Relaxed surfaces of Ga2TeSe2 (Cc)

Miller indices refer to the conventional cell with roughly a = 6.9 Å, b = 12.0 Å, c = 6.8 Å, beta = 108.8°. A slab's termination, or an adsorbate's site, needn't be the most stable one. Unless it was free, the lattice is the bulk crystal's, which may come from another functional.

A (010) slab (16 Ga, 16 Se and 8 Te atoms), relaxed in r2SCAN+rVV10 with the first 14 atoms held:
40
Lattice="6.7434 0 0 -2.2325 6.5269 0 0 0 36.4182" pbc="T T F"
Se 2.303 0.912 15.15
Ga -0.032 0.141 15.242
Ga 2.224 3.404 15.159
Se 4.558 4.176 15.251
Ga 3.359 0.06 17.203
Se 5.618 1.048 17.253
Te 0.938 4.059 17.254
Ga -0.012 0.06 19.215
Se 2.246 1.048 19.165
Te 4.31 4.059 19.165
Ga 3.34 0.141 21.176
Se 1.187 4.176 21.167
Se 5.675 0.912 21.268
Ga -1.148 3.404 21.259
Se 2.415 0.978 7.063
Te 4.335 4.168 7.103
Ga 0.41 0.021 7.69
Ga 3.328 0.191 9.116
Se 1.186 4.195 9.121
Ga -1.141 3.444 9.221
Se 5.668 0.979 9.322
Ga 2.215 3.309 11.169
Se 4.477 4.318 11.23
Te 2.123 0.778 11.285
Se 1.124 4.304 13.143
Te 5.424 0.794 13.15
Ga -1.136 3.324 13.191
Ga 2.235 3.324 23.227
Te 2.052 0.794 23.268
Se 4.496 4.304 23.275
Te 5.494 0.778 25.133
Ga 5.587 3.309 25.249
Se 1.105 4.318 25.188
Se 2.296 0.979 27.096
Ga 2.231 3.444 27.197
Ga -0.044 0.191 27.302
Se 4.558 4.195 27.297
Ga 3.782 0.021 28.728
Te 0.963 4.168 29.315
Se 5.786 0.978 29.355
